Relaxed structures from a DFT study of H2S adsorbed on GaAs(110), with one OH on each top Ga and one H on each top As

They can include metastable forms and reference structures, such as a clean host or a free molecule. Learned potentials proposed many of the starting structures, and made any amorphous part.

A slab (As30Ga30H26O12S), relaxed in r2SCAN+rVV10 with the first 42 atoms held:
99
Lattice="11.9803 0 0 0 11.2952 0 0 0 29" pbc="T T F"
H 0.693 4.458 5.005
H 4.683 4.457 5.003
H 8.671 4.458 5
H 0.688 10.106 5.002
H 4.677 10.106 5
H 8.676 10.107 5.001
O 3.862 4.509 5.504
O 7.853 4.507 5.505
O 11.853 4.505 5.507
O 3.858 10.156 5.505
O 7.857 10.155 5.505
O 11.848 10.156 5.504
H 2.028 2.266 5.864
H 6.022 2.264 5.863
H 10.014 2.266 5.864
H 2.027 7.912 5.863
H 6.022 7.912 5.863
H 10.016 7.911 5.863
Ga 0.007 5.607 6.942
Ga 4 5.609 6.94
Ga 7.993 5.608 6.941
Ga 0.006 11.257 6.94
Ga 3.999 11.257 6.94
Ga 7.994 11.256 6.94
As 2.003 1.36 7.065
As 5.997 1.359 7.064
As 9.991 1.36 7.066
As 2.004 7.007 7.065
As 5.997 7.007 7.065
As 9.991 7.006 7.065
Ga 1.995 2.848 9.015
Ga 5.989 2.847 9.014
Ga 9.982 2.848 9.015
As 0 4.254 8.992
As 3.993 4.253 8.988
As 7.986 4.253 8.988
Ga 1.995 8.495 9.015
Ga 5.989 8.495 9.014
Ga 9.983 8.493 9.014
As -0.001 9.901 8.988
As 3.993 9.901 8.988
As 7.987 9.9 8.988
Ga 3.992 0.002 10.993
Ga 7.987 0.002 10.994
Ga 11.978 0.006 10.987
As 1.997 1.416 11
As 5.99 1.418 10.987
As 9.982 1.418 10.996
Ga 0.004 5.637 11.007
Ga 3.982 5.652 10.99
Ga 7.993 5.659 10.984
As 1.992 7.066 10.994
As 5.988 7.061 10.993
As 9.991 7.062 10.991
Ga 5.991 2.9 12.926
Ga 2.001 2.811 13.009
Ga 9.979 2.835 12.988
As 0.006 4.232 13.015
As 3.974 4.26 12.995
As 8.002 4.271 12.986
Ga 1.991 8.494 12.976
Ga 5.99 8.488 12.975
Ga 9.982 8.493 12.969
As 3.995 9.896 12.997
As 7.985 9.901 13.002
As 11.976 9.897 12.981
As 9.991 1.337 14.939
As 6.003 1.44 14.861
As 1.998 7.013 14.929
As 5.995 6.998 14.924
As 9.993 7.01 14.919
As 2.008 1.297 14.969
Ga 0.006 5.607 15.05
Ga 3.992 5.609 15.048
Ga 7.997 5.61 15.044
Ga 4.07 11.273 15.025
Ga 7.949 11.29 15.03
Ga 11.972 11.191 15.054
H 10.012 2.246 16.138
H 6.022 2.319 16.081
H 1.99 7.926 16.126
H 6.008 7.905 16.124
H 10.039 7.922 16.116
H 2.031 2.215 16.162
O 11.813 9.971 16.376
O 3.835 4.498 16.474
O 7.877 4.503 16.476
O 11.837 4.516 16.491
O 4.281 10.196 16.486
O 7.56 10.251 16.476
H 5.211 10.187 16.759
H 0.679 4.447 16.987
H 4.644 4.446 16.994
H 8.707 4.444 16.961
H 8.332 9.995 16.991
H 0.388 10.201 17.141
H 3.057 10.508 17.853
S 2.052 10.819 18.729
H 2.019 9.575 19.232

A slab (As30Ga30H26O12S), relaxed in r2SCAN+rVV10 with the first 42 atoms held:
99
Lattice="11.9803 0 0 0 11.2952 0 0 0 29" pbc="T T F"
H 0.693 4.458 5.005
H 4.683 4.457 5.003
H 8.671 4.458 5
H 0.688 10.106 5.002
H 4.677 10.106 5
H 8.676 10.107 5.001
O 3.862 4.509 5.504
O 7.853 4.507 5.505
O 11.853 4.505 5.507
O 3.858 10.156 5.505
O 7.857 10.155 5.505
O 11.848 10.156 5.504
H 2.028 2.266 5.864
H 6.022 2.264 5.863
H 10.014 2.266 5.864
H 2.027 7.912 5.863
H 6.022 7.912 5.863
H 10.016 7.911 5.863
Ga 0.007 5.607 6.942
Ga 4 5.609 6.94
Ga 7.993 5.608 6.941
Ga 0.006 11.257 6.94
Ga 3.999 11.257 6.94
Ga 7.994 11.256 6.94
As 2.003 1.36 7.065
As 5.997 1.359 7.064
As 9.991 1.36 7.066
As 2.004 7.007 7.065
As 5.997 7.007 7.065
As 9.991 7.006 7.065
Ga 1.995 2.848 9.015
Ga 5.989 2.847 9.014
Ga 9.982 2.848 9.015
As 0 4.254 8.992
As 3.993 4.253 8.988
As 7.986 4.253 8.988
Ga 1.995 8.495 9.015
Ga 5.989 8.495 9.014
Ga 9.983 8.493 9.014
As -0.001 9.901 8.988
As 3.993 9.901 8.988
As 7.987 9.9 8.988
Ga 0 0.002 10.995
Ga 3.992 0.006 10.987
Ga 7.985 0.001 10.993
As 1.995 1.418 10.996
As 5.99 1.416 10.999
As 9.983 1.419 10.988
Ga 3.997 5.636 11.003
Ga 0.007 5.66 10.987
Ga 7.975 5.653 10.99
As 2.004 7.063 10.992
As 5.985 7.066 10.993
As 9.981 7.061 10.994
Ga 9.985 2.901 12.926
Ga 1.992 2.835 12.987
Ga 5.994 2.812 13.008
As 4 4.232 13.012
As 0.015 4.271 12.988
As 7.968 4.261 12.995
Ga 1.995 8.493 12.969
Ga 5.984 8.494 12.975
Ga 9.983 8.489 12.976
As 3.99 9.897 12.981
As 7.988 9.896 12.997
As 11.978 9.9 13.002
As 2.004 1.337 14.938
As 9.997 1.441 14.862
As 2.006 7.01 14.92
As 5.991 7.014 14.928
As 9.988 6.998 14.925
As 6.001 1.298 14.968
Ga 0.01 5.61 15.046
Ga 4 5.607 15.048
Ga 7.984 5.61 15.048
Ga 8.063 11.274 15.025
Ga 11.942 11.291 15.03
Ga 3.985 11.192 15.054
H 2.026 2.247 16.137
H 10.016 2.32 16.082
H 2.054 7.921 16.117
H 5.981 7.927 16.125
H 10.001 7.905 16.124
H 6.024 2.217 16.16
O 3.83 9.972 16.376
O 3.853 4.514 16.489
O 7.823 4.499 16.474
O 11.871 4.504 16.478
O 8.274 10.197 16.487
O 11.554 10.254 16.477
H 9.204 10.19 16.76
H 0.72 4.444 16.963
H 4.677 4.446 16.983
H 8.631 4.443 16.994
H 0.345 9.992 16.988
H 4.382 10.207 17.142
H 7.051 10.53 17.851
S 6.045 10.857 18.72
H 6.016 9.625 19.25

A slab (As30Ga30H26O12S), relaxed in r2SCAN+rVV10 with the first 42 atoms held:
99
Lattice="11.9803 0 0 0 11.2952 0 0 0 29" pbc="T T F"
H 0.693 4.458 5.005
H 4.683 4.457 5.003
H 8.671 4.458 5
H 0.688 10.106 5.002
H 4.677 10.106 5
H 8.676 10.107 5.001
O 3.862 4.509 5.504
O 7.853 4.507 5.505
O 11.853 4.505 5.507
O 3.858 10.156 5.505
O 7.857 10.155 5.505
O 11.848 10.156 5.504
H 2.028 2.266 5.864
H 6.022 2.264 5.863
H 10.014 2.266 5.864
H 2.027 7.912 5.863
H 6.022 7.912 5.863
H 10.016 7.911 5.863
Ga 0.007 5.607 6.942
Ga 4 5.609 6.94
Ga 7.993 5.608 6.941
Ga 0.006 11.257 6.94
Ga 3.999 11.257 6.94
Ga 7.994 11.256 6.94
As 2.003 1.36 7.065
As 5.997 1.359 7.064
As 9.991 1.36 7.066
As 2.004 7.007 7.065
As 5.997 7.007 7.065
As 9.991 7.006 7.065
Ga 1.995 2.848 9.015
Ga 5.989 2.847 9.014
Ga 9.982 2.848 9.015
As 0 4.254 8.992
As 3.993 4.253 8.988
As 7.986 4.253 8.988
Ga 1.995 8.495 9.015
Ga 5.989 8.495 9.014
Ga 9.983 8.493 9.014
As -0.001 9.901 8.988
As 3.993 9.901 8.988
As 7.987 9.9 8.988
Ga 4.001 0.004 10.995
Ga 11.97 0.007 10.987
As 1.996 1.411 10.992
As 5.996 1.412 10.983
As 9.977 1.416 10.995
Ga 11.979 5.647 11
Ga 3.99 5.653 10.994
Ga 7.99 5.66 10.982
As 1.995 7.069 10.991
As 5.987 7.066 10.999
As 9.988 7.066 10.996
Ga 7.988 11.281 11.003
Ga 5.993 2.864 12.938
Ga 1.995 8.543 12.937
Ga 1.987 2.848 12.964
Ga 9.987 2.837 12.98
As 7.995 4.249 12.967
As 3.987 4.252 12.999
As 11.977 4.258 13.01
Ga 5.984 8.463 13.006
Ga 9.991 8.464 13
As 4.011 9.912 13.011
As 7.988 9.869 13.009
As 11.963 9.91 12.99
As 1.986 1.364 14.917
As 6.017 1.395 14.877
As 9.983 1.353 14.937
As 1.992 7.085 14.869
Ga 4.01 0.021 15.032
Ga 7.996 5.551 15.026
As 5.976 6.942 14.954
As 9.998 6.961 14.958
Ga 11.979 11.25 15.046
Ga 7.981 11.253 15.03
Ga 0.06 5.61 15.074
Ga 3.909 5.607 15.053
H 1.987 2.282 16.108
H 6.066 2.304 16.076
H 9.976 2.268 16.131
H 9.99 7.885 16.146
H 2.025 7.971 16.084
H 6.028 7.855 16.152
O 7.952 4.288 16.33
O 0.247 4.53 16.508
O 3.403 4.636 16.5
O 7.74 10.143 16.45
O 11.86 10.138 16.475
O 3.955 10.374 16.595
H 3.989 3.935 16.815
H 1.185 4.51 16.75
H 4.824 10.024 16.825
H 0.695 10.1 16.985
H 8.477 10.158 17.069
H 8.248 4.603 17.189
H 4.023 0.754 17.878
S 4.246 1.941 18.496
H 2.95 2.101 18.803

A slab (As30Ga30H26O12S), relaxed in r2SCAN+rVV10 with the first 42 atoms held:
99
Lattice="11.9803 0 0 0 11.2952 0 0 0 29" pbc="T T F"
H 0.693 4.458 5.005
H 4.683 4.457 5.003
H 8.671 4.458 5
H 0.688 10.106 5.002
H 4.677 10.106 5
H 8.676 10.107 5.001
O 3.862 4.509 5.504
O 7.853 4.507 5.505
O 11.853 4.505 5.507
O 3.858 10.156 5.505
O 7.857 10.155 5.505
O 11.848 10.156 5.504
H 2.028 2.266 5.864
H 6.022 2.264 5.863
H 10.014 2.266 5.864
H 2.027 7.912 5.863
H 6.022 7.912 5.863
H 10.016 7.911 5.863
Ga 0.007 5.607 6.942
Ga 4 5.609 6.94
Ga 7.993 5.608 6.941
Ga 0.006 11.257 6.94
Ga 3.999 11.257 6.94
Ga 7.994 11.256 6.94
As 2.003 1.36 7.065
As 5.997 1.359 7.064
As 9.991 1.36 7.066
As 2.004 7.007 7.065
As 5.997 7.007 7.065
As 9.991 7.006 7.065
Ga 1.995 2.848 9.015
Ga 5.989 2.847 9.014
Ga 9.982 2.848 9.015
As 0 4.254 8.992
As 3.993 4.253 8.988
As 7.986 4.253 8.988
Ga 1.995 8.495 9.015
Ga 5.989 8.495 9.014
Ga 9.983 8.493 9.014
As -0.001 9.901 8.988
As 3.993 9.901 8.988
As 7.987 9.9 8.988
Ga 0.013 0.005 10.987
Ga 7.978 0.013 10.983
As 2.021 1.394 10.969
As 5.963 1.389 10.984
As 9.986 1.405 10.987
Ga 7.973 5.65 11.001
Ga 4.008 5.672 10.969
Ga 11.976 5.677 10.982
As 2.007 7.075 11.006
As 5.989 7.09 11
As 9.972 7.072 10.999
Ga 3.988 11.203 11.071
Ga 2.013 2.891 12.875
Ga 5.872 8.608 12.927
Ga 5.97 2.793 12.971
Ga 9.976 2.835 12.956
As 7.968 4.224 13.002
As 11.965 4.247 12.958
As 4.018 4.26 12.961
Ga 2.156 8.523 12.982
Ga 9.953 8.5 12.982
As 0.046 9.825 12.966
As 7.961 9.902 12.977
As 3.984 10.095 13.238
Ga 0.096 0.12 14.765
As 5.985 7.076 14.835
As 9.954 1.304 14.91
As 2.032 6.925 14.912
As 9.98 6.987 14.915
As 1.954 1.646 14.965
Ga 0.001 5.572 15.003
Ga 4.077 5.579 15.026
Ga 7.936 5.644 15.006
Ga 7.891 11.204 15.033
As 6.008 1.483 15.072
H 1.286 2.681 15.847
H 6.594 2.553 15.969
H 10.092 2.22 16.101
H 5.984 7.908 16.089
H 9.956 7.883 16.126
H 2.028 7.773 16.157
Ga 3.921 1.011 16.32
O 11.831 4.428 16.421
O 0.43 10.252 16.436
O 4.307 4.506 16.488
O 7.625 4.658 16.511
O 8.076 10.093 16.46
H 1.408 10.229 16.675
H 5.235 4.554 16.762
H 8.426 4.427 16.992
S 3.55 10.148 16.981
H 7.335 10.154 17.07
H 0.395 4.687 17.171
H 11.924 10.501 17.232
H 3.915 2.927 17.569
O 3.851 1.991 17.822
H 3.512 10.537 18.271

A slab (As30Ga30H26O12S), relaxed in r2SCAN+rVV10 with the first 42 atoms held:
99
Lattice="11.9803 0 0 0 11.2952 0 0 0 29" pbc="T T F"
H 0.693 4.458 5.005
H 4.683 4.457 5.003
H 8.671 4.458 5
H 0.688 10.106 5.002
H 4.677 10.106 5
H 8.676 10.107 5.001
O 3.862 4.509 5.504
O 7.853 4.507 5.505
O 11.853 4.505 5.507
O 3.858 10.156 5.505
O 7.857 10.155 5.505
O 11.848 10.156 5.504
H 2.028 2.266 5.864
H 6.022 2.264 5.863
H 10.014 2.266 5.864
H 2.027 7.912 5.863
H 6.022 7.912 5.863
H 10.016 7.911 5.863
Ga 0.007 5.607 6.942
Ga 4 5.609 6.94
Ga 7.993 5.608 6.941
Ga 0.006 11.257 6.94
Ga 3.999 11.257 6.94
Ga 7.994 11.256 6.94
As 2.003 1.36 7.065
As 5.997 1.359 7.064
As 9.991 1.36 7.066
As 2.004 7.007 7.065
As 5.997 7.007 7.065
As 9.991 7.006 7.065
Ga 1.995 2.848 9.015
Ga 5.989 2.847 9.014
Ga 9.982 2.848 9.015
As 0 4.254 8.992
As 3.993 4.253 8.988
As 7.986 4.253 8.988
Ga 1.995 8.495 9.015
Ga 5.989 8.495 9.014
Ga 9.983 8.493 9.014
As -0.001 9.901 8.988
As 3.993 9.901 8.988
As 7.987 9.9 8.988
Ga 7.993 0.03 10.972
As 2.011 1.403 10.971
As 5.965 1.393 10.978
As 9.994 1.422 10.994
Ga 7.976 5.642 11.005
Ga 0.004 5.663 10.991
Ga 3.998 5.667 10.975
As 2.005 7.077 11.015
As 5.986 7.079 10.993
As 9.977 7.053 10.995
Ga 0.007 11.292 11.002
Ga 3.977 11.221 11.051
Ga 5.864 8.681 12.844
Ga 1.998 2.842 12.926
As 7.984 9.893 12.934
Ga 5.983 2.767 12.985
Ga 9.989 2.812 13
As 4.015 4.226 12.978
As 7.974 4.212 13.02
As 11.976 4.241 12.987
Ga 9.979 8.488 12.965
Ga 2.123 8.568 12.967
As 0.024 9.857 12.987
As 3.969 10.127 13.207
As 5.999 7.197 14.767
As 9.989 1.266 14.924
Ga 4.092 5.727 14.884
As 2.017 6.994 14.93
As 9.982 6.991 14.935
As 6 1.356 15.021
As 1.895 1.549 14.98
Ga 0.008 5.577 15.023
Ga 7.899 5.708 14.959
Ga 0.076 11.21 15.017
Ga 7.963 11.16 15.002
H 1.339 2.608 15.908
H 6.519 2.406 15.983
H 5.973 8.003 16.037
H 10.011 2.172 16.132
H 9.968 7.904 16.131
Ga 3.874 0.797 16.174
H 2.078 7.867 16.156
O 11.936 4.422 16.434
O 7.948 9.987 16.391
O 4.687 4.801 16.517
O 7.311 4.846 16.498
O 0.209 10.157 16.487
H 5.699 4.755 16.586
O 3.459 10.383 16.657
H 1.135 10.143 16.77
H 4.323 3.964 16.924
H 7.892 4.179 16.874
H 8.621 10.187 17.047
H 11.976 4.874 17.282
H 3.968 10.109 17.427
S 4.125 2.151 18.023
H 2.821 2.159 18.346

A slab (As30Ga30H26O12S), relaxed in r2SCAN+rVV10 with the first 42 atoms held:
99
Lattice="11.9803 0 0 0 11.2952 0 0 0 29" pbc="T T F"
H 0.693 4.458 5.005
H 4.683 4.457 5.003
H 8.671 4.458 5
H 0.688 10.106 5.002
H 4.677 10.106 5
H 8.676 10.107 5.001
O 3.862 4.509 5.504
O 7.853 4.507 5.505
O 11.853 4.505 5.507
O 3.858 10.156 5.505
O 7.857 10.155 5.505
O 11.848 10.156 5.504
H 2.028 2.266 5.864
H 6.022 2.264 5.863
H 10.014 2.266 5.864
H 2.027 7.912 5.863
H 6.022 7.912 5.863
H 10.016 7.911 5.863
Ga 0.007 5.607 6.942
Ga 4 5.609 6.94
Ga 7.993 5.608 6.941
Ga 0.006 11.257 6.94
Ga 3.999 11.257 6.94
Ga 7.994 11.256 6.94
As 2.003 1.36 7.065
As 5.997 1.359 7.064
As 9.991 1.36 7.066
As 2.004 7.007 7.065
As 5.997 7.007 7.065
As 9.991 7.006 7.065
Ga 1.995 2.848 9.015
Ga 5.989 2.847 9.014
Ga 9.982 2.848 9.015
As 0 4.254 8.992
As 3.993 4.253 8.988
As 7.986 4.253 8.988
Ga 1.995 8.495 9.015
Ga 5.989 8.495 9.014
Ga 9.983 8.493 9.014
As -0.001 9.901 8.988
As 3.993 9.901 8.988
As 7.987 9.9 8.988
Ga 7.994 0.027 10.975
As 2.012 1.402 10.974
As 5.966 1.391 10.976
As 9.994 1.422 10.991
Ga 7.974 5.649 11
Ga 0.009 5.663 10.992
Ga 3.995 5.663 10.979
As 2.006 7.079 11.016
As 5.983 7.08 10.995
As 9.979 7.052 10.994
Ga 0.008 11.293 11
Ga 3.977 11.219 11.051
Ga 5.868 8.682 12.848
Ga 1.995 2.819 12.947
As 7.986 9.898 12.947
Ga 5.986 2.774 12.974
Ga 9.988 2.829 12.983
As 0.004 4.239 12.985
As 4.008 4.218 12.982
As 7.972 4.223 13.011
Ga 9.979 8.487 12.964
Ga 2.127 8.568 12.97
As 0.024 9.853 12.983
As 3.973 10.128 13.208
As 6.003 7.196 14.773
As 9.977 1.296 14.902
Ga 4.099 5.722 14.887
As 2.023 6.99 14.935
As 9.989 6.987 14.932
As 6 1.38 15.017
As 1.889 1.502 15.001
Ga 0.015 5.57 15.023
Ga 7.905 5.707 14.958
Ga 0.031 11.206 15.008
Ga 7.956 11.19 15.01
H 1.342 2.564 15.933
H 6.524 2.436 15.967
H 5.968 8.003 16.042
H 10.021 2.194 16.114
H 9.991 7.891 16.136
Ga 3.893 0.782 16.178
H 2.093 7.863 16.161
O 11.934 4.398 16.418
O 4.695 4.785 16.517
O 7.329 4.832 16.495
O 7.938 10.105 16.467
O 11.971 10.133 16.473
H 5.704 4.732 16.583
O 3.642 10.336 16.642
H 4.316 3.95 16.92
H 7.93 4.179 16.867
H 0.863 10.099 16.883
H 8.799 10.079 16.898
H 0.082 4.819 17.273
H 4.137 10.117 17.437
S 3.845 2.194 18.007
H 5.12 1.988 18.381
